Relaxed surfaces of ScAl31N32 (P-43m)

Miller indices refer to the conventional cell with roughly a = 8.8 Å. A slab's termination, or an adsorbate's site, needn't be the most stable one. Unless it was free, the lattice is the bulk crystal's, which may come from another functional.

A (110) slab (62 Al, 64 N and 2 Sc atoms), relaxed in r2SCAN with the first 64 atoms held:
128
Lattice="8.772 0 0 0 12.4055 0 0 0 25.7765" pbc="T T F"
N 3.305 4.645 10.536
N 7.674 4.653 10.55
Al 0.007 6.203 10.515
Al 4.387 6.203 10.544
N 3.305 7.76 10.536
N 7.674 7.752 10.55
Al 0.007 0 10.588
Al 4.387 0 10.559
N 7.674 1.55 10.553
N 3.305 1.557 10.566
Al 0 3.101 10.551
Al 4.386 3.101 10.551
Al 0 9.304 10.551
Al 4.386 9.304 10.551
N 3.305 10.848 10.566
N 7.674 10.856 10.553
N 1.18 6.203 11.983
N 1.102 0 12.124
N 5.481 0 12.104
Al 2.198 1.548 12.106
Al 6.574 1.546 12.105
N 1.098 3.1 12.103
N 5.467 3.086 12.095
Al 2.219 4.639 12.078
Al 6.553 4.628 12.089
N 5.482 6.203 12.099
Al 2.219 7.767 12.078
Al 6.553 7.777 12.089
N 1.098 9.306 12.103
N 5.467 9.319 12.095
Al 2.198 10.858 12.106
Al 6.574 10.859 12.105
Al 0 0 13.653
Al 4.386 0 13.653
N 3.291 1.548 13.653
N 7.67 1.529 13.653
Al 4.385 3.094 13.653
Al 8.765 3.065 13.653
N 7.592 4.533 13.653
N 3.29 4.649 13.653
Sc 0 6.203 13.653
Al 4.386 6.203 13.653
N 3.29 7.756 13.653
N 7.592 7.872 13.653
Al 4.385 9.311 13.653
Al 8.765 9.341 13.653
N 3.291 10.857 13.653
N 7.67 10.877 13.653
N 1.102 0 15.182
N 5.481 0 15.201
Al 2.198 1.548 15.199
Al 6.574 1.546 15.201
N 1.098 3.1 15.202
N 5.467 3.086 15.21
Al 2.219 4.639 15.227
Al 6.553 4.628 15.217
N 5.482 6.203 15.206
Al 2.219 7.767 15.227
Al 6.553 7.777 15.217
N 1.098 9.306 15.202
N 5.467 9.319 15.21
Al 2.198 10.858 15.199
Al 6.574 10.859 15.201
N 1.18 6.203 15.322
Sc 0.148 0 7.218
N 3.288 1.542 7.486
N 7.747 1.562 7.476
N 3.346 4.647 7.476
N 7.714 4.659 7.483
N 7.714 7.746 7.483
N 3.346 7.758 7.476
N 7.747 10.844 7.476
N 3.288 10.863 7.486
Al 4.204 6.203 7.648
Al 8.582 6.203 7.642
Al 4.173 0 7.681
Al 4.188 3.086 7.663
Al 8.584 3.121 7.68
Al 4.188 9.319 7.663
Al 8.584 9.284 7.68
Al 6.61 1.526 8.945
Al 6.61 10.88 8.945
N 5.493 0 8.982
Al 2.185 1.549 9.014
N 1.12 3.112 9.004
N 5.5 3.081 8.984
Al 6.568 4.645 8.955
Al 2.2 4.656 8.951
N 1.121 6.203 8.955
N 5.498 6.203 8.987
Al 2.2 7.75 8.951
Al 6.568 7.76 8.955
N 1.12 9.293 9.004
N 5.5 9.324 8.984
Al 2.185 10.856 9.014
N 1.145 0 9.069
Al 0.005 0 16.776
Al 4.39 0 16.795
N 3.306 1.546 16.767
N 7.7 1.551 16.752
Al 0.003 3.104 16.792
Al 4.391 3.089 16.81
N 3.328 4.642 16.79
N 7.697 4.655 16.765
Al 0.013 6.203 16.848
Al 4.393 6.203 16.81
N 3.328 7.763 16.79
N 7.697 7.75 16.765
Al 0.003 9.302 16.792
Al 4.391 9.317 16.81
N 3.306 10.86 16.767
N 7.7 10.854 16.752
Al 2.002 1.549 18.095
Al 6.411 1.547 18.096
Al 6.402 4.649 18.107
Al 2.018 4.653 18.118
Al 2.018 7.752 18.118
Al 6.402 7.756 18.107
Al 2.002 10.856 18.095
Al 6.411 10.859 18.096
N 1.138 0 18.259
N 5.544 0 18.261
N 1.148 3.103 18.265
N 5.549 3.095 18.274
N 1.157 6.203 18.326
N 5.546 6.203 18.279
N 1.148 9.302 18.265
N 5.549 9.311 18.274

A (110) slab (62 Al, 64 N and 2 Sc atoms), relaxed in r2SCAN with the first 64 atoms held:
128
Lattice="8.772 0 0 0 12.4055 0 0 0 25.9104" pbc="T T F"
Sc 0 0 10.588
Al 4.386 0 10.588
N 3.29 1.553 10.588
N 7.592 1.669 10.588
Al 4.385 3.109 10.588
Al 8.765 3.138 10.588
N 3.291 4.654 10.588
N 7.67 4.674 10.588
Al 0 6.203 10.588
Al 4.386 6.203 10.588
N 7.67 7.732 10.588
N 3.291 7.751 10.588
Al 4.385 9.297 10.588
Al 8.765 9.267 10.588
N 7.592 10.736 10.588
N 3.29 10.852 10.588
N 5.482 0 12.142
N 1.098 3.103 12.138
N 5.467 3.116 12.146
Al 2.198 4.655 12.135
Al 6.574 4.656 12.136
N 1.102 6.203 12.117
N 5.481 6.203 12.137
Al 6.574 7.749 12.136
Al 2.198 7.751 12.135
N 1.098 9.302 12.138
N 5.467 9.289 12.146
Al 2.219 1.564 12.163
Al 6.553 1.574 12.152
Al 2.219 10.842 12.163
Al 6.553 10.831 12.152
N 1.18 0 12.258
Al 0.007 0 13.726
Al 4.387 0 13.697
N 7.674 1.55 13.691
N 3.305 1.557 13.705
Al 0 3.101 13.69
Al 4.386 3.101 13.69
N 3.305 4.645 13.675
N 7.674 4.653 13.688
Al 0.007 6.203 13.653
Al 4.387 6.203 13.682
N 3.305 7.76 13.675
N 7.674 7.752 13.688
Al 0 9.304 13.69
Al 4.386 9.304 13.69
N 3.305 10.848 13.705
N 7.674 10.856 13.691
N 1.18 6.203 15.122
N 5.481 0 15.243
Al 2.198 1.548 15.245
Al 6.574 1.546 15.243
N 1.098 3.1 15.241
N 5.467 3.086 15.234
Al 2.219 4.639 15.217
Al 6.553 4.628 15.227
N 5.482 6.203 15.238
Al 2.219 7.767 15.217
Al 6.553 7.777 15.227
N 1.098 9.306 15.241
N 5.467 9.319 15.234
Al 2.198 10.858 15.245
Al 6.574 10.859 15.243
N 1.102 0 15.262
N 3.391 1.566 7.489
N 7.716 1.551 7.523
N 3.329 4.659 7.514
N 7.728 4.652 7.528
N 3.329 7.746 7.514
N 7.728 7.753 7.528
N 3.391 10.84 7.489
N 7.716 10.855 7.523
Al 8.593 0 7.628
Al 4.221 0 7.672
Al 4.218 3.126 7.67
Al 8.586 3.1 7.697
Al 4.197 6.203 7.691
Al 8.592 6.203 7.694
Al 4.218 9.28 7.67
Al 8.586 9.306 7.697
N 1.202 0 8.863
N 5.503 0 9.03
Al 2.23 1.563 8.95
Al 6.552 1.572 8.982
N 1.12 3.098 9.026
N 5.489 3.124 9.021
Al 2.196 4.654 8.995
Al 6.578 4.66 8.999
N 1.117 6.203 9.028
N 5.496 6.203 9.025
Al 6.578 7.746 8.999
Al 2.196 7.752 8.995
N 1.12 9.308 9.026
N 5.489 9.281 9.021
Al 2.23 10.842 8.95
Al 6.552 10.833 8.982
Al 4.385 0 16.83
N 3.305 1.54 16.796
N 7.687 1.536 16.814
Al 0.006 3.073 16.838
Al 4.379 3.08 16.817
N 7.612 4.535 16.809
N 3.331 4.642 16.78
Al 4.39 6.203 16.815
N 3.331 7.764 16.78
N 7.612 7.87 16.809
Al 0.006 9.333 16.838
Al 4.379 9.325 16.817
N 3.305 10.865 16.796
N 7.687 10.87 16.814
Al 0.002 0 16.852
Sc 0.024 6.203 16.911
Al 2.021 1.544 18.141
Al 6.376 1.546 18.142
Al 6.333 4.615 18.143
Al 6.333 7.79 18.143
Al 2.021 10.861 18.141
Al 6.376 10.859 18.142
Al 2.118 4.622 18.193
Al 2.118 7.784 18.193
N 1.152 0 18.324
N 5.515 0 18.311
N 1.175 3.107 18.297
N 5.469 3.072 18.332
N 5.537 6.203 18.3
N 1.175 9.298 18.297
N 5.469 9.333 18.332
N 1.356 6.203 18.475
